Relaxed structures: P-6m2 WC(10-10) on Pbam PbZrO3(001)

8 cells of WC(10-10) on 1 of PbZrO3(001), with [0001] along [100]; the film is strained by +3.8% and +1.6% in the plane and −1.6% along its normal. The learned potential PET-MAD placed the film on the substrate, for up to three pairs of terminations. DFT then relaxed up to 6 Å on each side of the interface, with the rest of the substrate held and the rest of the film rigid, and the same atoms of each slab alone.

The strained slab of P-6m2 WC(10-10) alone (40 C and 40 W atoms), relaxed in r2SCAN+rVV10:
80
Lattice="5.8805 0 0 0 11.8044 0 0 0 24" pbc="T T F"
C 1.472 1.475 6.792
C 4.412 1.475 6.792
C 1.472 4.426 6.792
C 4.412 4.426 6.793
C 1.472 7.377 6.792
C 4.412 7.377 6.792
C 1.472 10.328 6.793
C 4.412 10.328 6.793
W 0 -0.001 7.356
W 2.94 -0.001 7.356
W -0.001 2.95 7.356
W 2.94 2.95 7.356
W 0 5.901 7.356
W 2.94 5.901 7.356
W 2.939 8.852 7.356
W 5.88 8.852 7.356
C 1.47 0 9.058
C 4.41 0 9.058
C 1.47 2.951 9.058
C 4.41 2.951 9.058
C 1.47 5.902 9.058
C 4.41 5.902 9.058
C 1.47 8.853 9.058
C 4.41 8.853 9.058
W 0.001 1.475 9.864
W 2.941 1.475 9.864
W 0.001 4.427 9.864
W 2.941 4.427 9.864
W 0.001 7.378 9.864
W 2.941 7.378 9.864
W 0.001 10.329 9.864
W 2.941 10.329 9.864
C 1.47 1.476 11.53
C 4.411 1.476 11.53
C 1.47 4.427 11.53
C 4.411 4.427 11.53
C 1.47 7.378 11.53
C 4.411 7.378 11.53
C 1.47 10.329 11.53
C 4.411 10.329 11.53
W 0 0 12.349
W 2.94 0 12.349
W 0 2.951 12.349
W 2.94 2.951 12.349
W 0 5.902 12.349
W 2.94 5.902 12.349
W 0 8.853 12.349
W 2.94 8.853 12.349
C 1.464 0.001 14.001
C 4.405 0.001 14.001
C 1.464 2.952 14.001
C 4.405 2.952 14.001
C 1.464 5.903 14.001
C 4.405 5.903 14.001
C 1.464 8.854 14.001
C 4.405 8.854 14.001
W 2.938 1.475 14.841
W 5.879 1.475 14.841
W 2.938 4.427 14.841
W 5.879 4.427 14.841
W 2.938 7.378 14.841
W 5.879 7.378 14.841
W 2.938 10.329 14.841
W 5.879 10.329 14.841
C 1.466 1.476 16.542
C 4.406 1.476 16.542
C 1.466 4.427 16.542
C 4.406 4.427 16.542
C 1.466 7.378 16.542
C 4.406 7.378 16.542
C 1.466 10.329 16.542
C 4.406 10.329 16.542
W 2.937 -0.001 17.213
W 5.877 -0.001 17.213
W 2.937 2.95 17.213
W 5.877 2.95 17.213
W 2.937 5.901 17.213
W 5.877 5.901 17.213
W 2.937 8.852 17.213
W 5.877 8.852 17.213

The interface (40 C, 72 O, 24 Pb, 40 W and 24 Zr atoms), relaxed in r2SCAN+rVV10:
200
Lattice="5.8805 0 0 0 11.8044 0 0 0 50.4" pbc="T T F"
Pb 1.123 1.361 7.582
Pb 4.069 4.543 7.59
Pb 1.805 7.257 7.598
Pb 4.75 10.448 7.597
O 4.814 0.945 7.721
O 1.878 4.953 7.722
O 3.997 6.843 7.723
O 1.06 10.867 7.723
O 0.334 2.697 9.403
O 3.272 3.201 9.401
O 2.614 8.608 9.402
O 5.556 9.095 9.397
Zr 4.384 1.483 9.688
Zr 1.443 4.419 9.688
Zr 4.435 7.383 9.687
Zr 1.496 10.324 9.688
O 5.875 5.896 9.756
O 2.944 11.802 9.758
O 2.935 5.903 10.226
O 5.878 11.8 10.227
O 4.275 7.749 11.75
Pb 1.174 1.439 11.762
O 4.551 1.85 11.751
O 1.608 4.05 11.751
Pb 4.113 4.468 11.763
Pb 1.763 7.347 11.765
O 1.337 9.956 11.751
Pb 4.701 10.369 11.765
O 0 0 13.414
O 2.94 5.902 13.414
O 2.94 0 13.621
O 0 5.902 13.621
Zr 4.36 1.469 13.802
Zr 1.42 4.433 13.802
Zr 4.46 7.371 13.802
Zr 1.52 10.335 13.802
O 0.182 2.816 14.067
O 3.122 3.086 14.067
O 2.759 8.718 14.067
O 5.699 8.989 14.067
O 4.705 1.11 15.853
Pb 1.231 1.52 15.853
Pb 4.172 4.382 15.853
O 1.764 4.792 15.853
O 4.116 7.013 15.853
Pb 1.709 7.422 15.853
Pb 4.649 10.284 15.853
O 1.176 10.694 15.853
O 0.182 2.816 17.639
O 3.122 3.086 17.639
O 2.759 8.718 17.639
O 5.699 8.989 17.639
Zr 4.36 1.469 17.904
Zr 1.42 4.433 17.904
Zr 4.46 7.371 17.904
Zr 1.52 10.335 17.904
O 2.94 0 18.085
O 0 5.902 18.085
O 0 0 18.292
O 2.94 5.902 18.292
Pb 1.189 1.45 19.95
O 4.562 1.858 19.95
O 1.622 4.045 19.95
Pb 4.129 4.452 19.95
Pb 1.752 7.352 19.95
O 4.259 7.76 19.95
O 1.319 9.947 19.95
Pb 4.692 10.354 19.95
O 0 0 21.607
O 2.94 5.902 21.607
O 2.94 0 21.814
O 0 5.902 21.814
Zr 4.36 1.469 21.995
Zr 1.42 4.433 21.995
Zr 4.46 7.371 21.995
Zr 1.52 10.335 21.995
O 0.182 2.816 22.26
O 3.122 3.086 22.26
O 2.759 8.718 22.26
O 5.699 8.989 22.26
O 4.705 1.11 24.046
Pb 1.231 1.52 24.046
Pb 4.172 4.382 24.046
O 1.764 4.792 24.046
O 4.116 7.013 24.046
Pb 1.709 7.422 24.046
Pb 4.649 10.284 24.046
O 1.176 10.694 24.046
O 0.158 2.841 25.781
O 3.099 3.062 25.779
O 2.783 8.743 25.781
O 5.723 8.964 25.779
Zr 4.375 1.492 26.096
Zr 1.435 4.409 26.095
Zr 4.446 7.394 26.095
Zr 1.506 10.312 26.095
O 2.937 0.003 26.349
O 0.002 5.903 26.349
O 5.879 -0.001 26.51
O 2.941 5.902 26.51
O 4.537 1.951 28.128
O 1.607 3.951 28.127
O 4.282 7.852 28.128
O 1.333 9.854 28.127
Pb 1.308 1.352 28.154
Pb 4.24 4.545 28.153
Pb 1.636 7.255 28.154
Pb 4.583 10.447 28.154
O 0 -0.001 29.771
O 2.939 0 29.774
O 0.002 5.901 29.775
O 2.941 5.901 29.771
Zr 4.354 1.488 30.128
Zr 1.412 4.41 30.128
Zr 4.469 7.39 30.128
Zr 1.53 10.312 30.128
O 0.001 2.941 30.619
O 2.943 2.961 30.621
O 2.94 8.843 30.619
O 5.879 8.862 30.62
C 4.416 1.397 32.385
C 1.476 4.504 32.385
C 4.406 7.299 32.385
C 1.465 10.406 32.384
C 1.473 1.437 32.492
C 4.413 4.463 32.492
C 1.469 7.34 32.492
C 4.409 10.365 32.492
W 0.004 2.95 32.882
W 2.945 2.95 32.881
W 2.937 8.852 32.881
W 5.877 8.852 32.882
W 0.001 -0.001 33.025
W 2.941 -0.001 33.026
W 0.001 5.901 33.026
W 2.941 5.901 33.025
C 4.411 2.944 34.63
C 1.471 2.956 34.63
C 4.411 8.846 34.63
C 1.47 8.858 34.63
C 4.411 0.004 34.712
C 1.471 5.896 34.712
C 4.411 5.906 34.712
C 1.47 11.798 34.712
W 2.944 1.481 35.48
W 5.879 1.48 35.48
W 0.004 4.42 35.48
W 2.939 4.42 35.479
W 2.943 7.383 35.479
W 5.878 7.383 35.48
W 0.003 10.322 35.479
W 2.938 10.322 35.479
C 1.471 1.475 37.144
C 4.411 1.475 37.144
C 1.471 4.426 37.144
C 4.411 4.426 37.144
C 1.471 7.377 37.144
C 4.411 7.377 37.144
C 1.471 10.328 37.144
C 4.411 10.328 37.144
W 0 -0.001 37.963
W 2.94 -0.001 37.963
W 0 2.95 37.963
W 2.94 2.95 37.963
W 0 5.901 37.963
W 2.94 5.901 37.963
W 0 8.852 37.963
W 2.94 8.852 37.963
C 1.465 0 39.615
C 4.405 0 39.615
C 1.465 2.951 39.615
C 4.405 2.951 39.615
C 1.465 5.902 39.615
C 4.405 5.902 39.615
C 1.465 8.853 39.615
C 4.405 8.853 39.615
W 2.939 1.474 40.456
W 5.879 1.474 40.456
W 2.939 4.426 40.456
W 5.879 4.426 40.456
W 2.939 7.377 40.456
W 5.879 7.377 40.456
W 2.939 10.328 40.456
W 5.879 10.328 40.456
C 1.466 1.475 42.156
C 4.407 1.475 42.156
C 1.466 4.426 42.156
C 4.407 4.426 42.156
C 1.466 7.377 42.156
C 4.407 7.377 42.156
C 1.466 10.328 42.156
C 4.407 10.328 42.156
W 2.937 2.949 42.828
W 5.877 2.949 42.828
W 2.937 5.9 42.828
W 5.877 5.9 42.828
W 2.937 8.851 42.828
W 5.877 8.851 42.828
W 2.937 11.803 42.828
W 5.877 11.803 42.828

The interface (40 C, 72 O, 24 Pb, 40 W and 24 Zr atoms), relaxed in r2SCAN+rVV10:
200
Lattice="5.8805 0 0 0 11.8044 0 0 0 50.4" pbc="T T F"
O 0.055 2.835 7.236
O 2.994 3.064 7.237
O 2.888 8.742 7.234
O 5.832 8.959 7.224
O 2.938 0.002 7.51
Zr 4.312 1.585 7.538
Zr 1.372 4.317 7.539
O 5.872 5.895 7.516
Zr 4.505 7.492 7.537
Zr 1.564 10.216 7.54
O 2.937 5.903 7.82
O 0.001 11.802 7.82
Pb 1.255 1.322 9.336
Pb 4.201 4.589 9.332
Pb 1.68 7.224 9.345
Pb 4.617 10.495 9.351
O 4.401 1.775 9.477
O 1.453 4.12 9.478
O 4.426 7.681 9.478
O 1.484 10.019 9.479
O 0.002 0 11.075
O 2.937 5.905 11.072
O 5.878 5.901 11.414
O 2.945 11.802 11.411
Zr 4.368 1.481 11.554
Zr 1.427 4.426 11.553
Zr 4.452 7.381 11.553
Zr 1.513 10.328 11.553
O 0.182 2.816 11.81
O 3.122 3.086 11.81
O 2.759 8.718 11.81
O 5.699 8.989 11.81
O 4.705 1.11 13.596
Pb 1.231 1.52 13.596
Pb 4.172 4.382 13.596
O 1.764 4.792 13.596
O 4.116 7.013 13.596
Pb 1.709 7.422 13.596
Pb 4.649 10.284 13.596
O 1.176 10.694 13.596
O 0.182 2.816 15.382
O 3.122 3.086 15.382
O 2.759 8.718 15.382
O 5.699 8.989 15.382
Zr 4.36 1.469 15.648
Zr 1.42 4.433 15.648
Zr 4.46 7.371 15.648
Zr 1.52 10.335 15.648
O 2.94 0 15.828
O 0 5.902 15.828
O 0 0 16.035
O 2.94 5.902 16.035
Pb 1.189 1.45 17.693
O 4.562 1.858 17.693
O 1.622 4.045 17.693
Pb 4.129 4.452 17.693
Pb 1.752 7.352 17.693
O 4.259 7.76 17.693
O 1.319 9.947 17.693
Pb 4.692 10.354 17.693
O 0 0 19.351
O 2.94 5.902 19.351
O 2.94 0 19.558
O 0 5.902 19.558
Zr 4.36 1.469 19.738
Zr 1.42 4.433 19.738
Zr 4.46 7.371 19.738
Zr 1.52 10.335 19.738
O 0.182 2.816 20.003
O 3.122 3.086 20.003
O 2.759 8.718 20.003
O 5.699 8.989 20.003
O 4.705 1.11 21.789
Pb 1.231 1.52 21.789
Pb 4.172 4.382 21.789
O 1.764 4.792 21.789
O 4.116 7.013 21.789
Pb 1.709 7.422 21.789
Pb 4.649 10.284 21.789
O 1.176 10.694 21.789
O 0.182 2.816 23.575
O 3.122 3.086 23.575
O 2.759 8.718 23.575
O 5.699 8.989 23.575
Zr 4.36 1.469 23.841
Zr 1.42 4.433 23.841
Zr 4.46 7.371 23.841
Zr 1.52 10.335 23.841
O 2.94 0 24.021
O 0 5.902 24.021
O 0 0 24.228
O 2.94 5.902 24.228
Pb 1.271 1.352 25.792
Pb 4.134 4.558 25.849
O 4.493 1.824 25.896
O 1.607 3.968 25.889
O 4.3 7.762 25.864
O 1.314 10.114 25.925
Pb 1.775 7.363 25.984
Pb 4.772 10.216 25.999
O 2.956 5.869 27.404
O 0.062 0.114 27.687
O 5.87 5.848 27.74
Zr 4.435 1.544 27.825
Zr 1.419 4.367 27.972
Zr 4.477 7.357 27.965
O 2.797 8.717 28.033
Zr 1.568 10.289 28.032
O 5.703 9.021 28.102
O 2.981 0.085 28.182
O 3.094 3.02 28.302
O 0.106 2.809 28.416
Pb 1.516 1.222 29.897
O 1.874 4.938 29.885
O 4.018 6.929 29.881
Pb 4.161 4.565 30.025
O 1.077 10.724 29.98
Pb 1.767 7.162 30.204
Pb 4.784 10.221 30.154
O 4.901 0.974 31.183
C 4.956 0.998 32.502
C 2.041 6.902 32.727
C 4.976 9.871 32.703
C 2.014 0.994 32.776
C 2.024 3.947 32.815
C 4.95 3.944 32.768
C 4.982 6.897 32.784
C 2.041 9.836 32.828
W 0.57 2.499 33.37
W 3.466 2.492 33.374
W 0.546 5.44 33.386
W 3.5 5.444 33.394
W 0.547 8.372 33.392
W 3.505 8.365 33.384
W 0.573 11.304 33.374
W 3.459 11.313 33.379
C 4.965 2.472 35.035
C 4.968 11.331 35.035
C 2.024 2.479 35.073
C 2.023 5.424 35.07
C 4.968 5.423 35.072
C 2.028 8.373 35.074
C 4.969 8.379 35.063
C 2.027 11.326 35.074
W 0.552 0.999 35.869
W 3.495 0.999 35.869
W 0.554 3.945 35.876
W 3.494 3.945 35.878
W 0.555 6.899 35.88
W 3.494 6.9 35.879
W 0.555 9.855 35.875
W 3.496 9.854 35.876
C 2.024 0.999 37.543
C 4.965 0.999 37.543
C 2.024 3.95 37.543
C 4.965 3.95 37.543
C 2.024 6.901 37.543
C 4.965 6.901 37.543
C 2.024 9.852 37.543
C 4.965 9.852 37.543
W 0.554 2.474 38.363
W 3.494 2.474 38.363
W 0.554 5.425 38.363
W 3.494 5.425 38.363
W 0.554 8.376 38.363
W 3.494 8.376 38.363
W 0.554 11.327 38.363
W 3.494 11.327 38.363
C 2.018 2.475 40.015
C 4.959 2.475 40.015
C 2.018 5.426 40.015
C 4.959 5.426 40.015
C 2.018 8.377 40.015
C 4.959 8.377 40.015
C 2.018 11.328 40.015
C 4.959 11.328 40.015
W 0.552 0.998 40.855
W 3.493 0.998 40.855
W 0.552 3.95 40.855
W 3.493 3.95 40.855
W 0.552 6.901 40.855
W 3.493 6.901 40.855
W 0.552 9.852 40.855
W 3.493 9.852 40.855
C 2.02 0.999 42.556
C 4.96 0.999 42.556
C 2.02 3.95 42.556
C 4.96 3.95 42.556
C 2.02 6.901 42.556
C 4.96 6.901 42.556
C 2.02 9.852 42.556
C 4.96 9.852 42.556
W 0.55 2.473 43.227
W 3.491 2.473 43.227
W 0.55 5.424 43.227
W 3.491 5.424 43.227
W 0.55 8.375 43.227
W 3.491 8.375 43.227
W 0.55 11.326 43.227
W 3.491 11.326 43.227
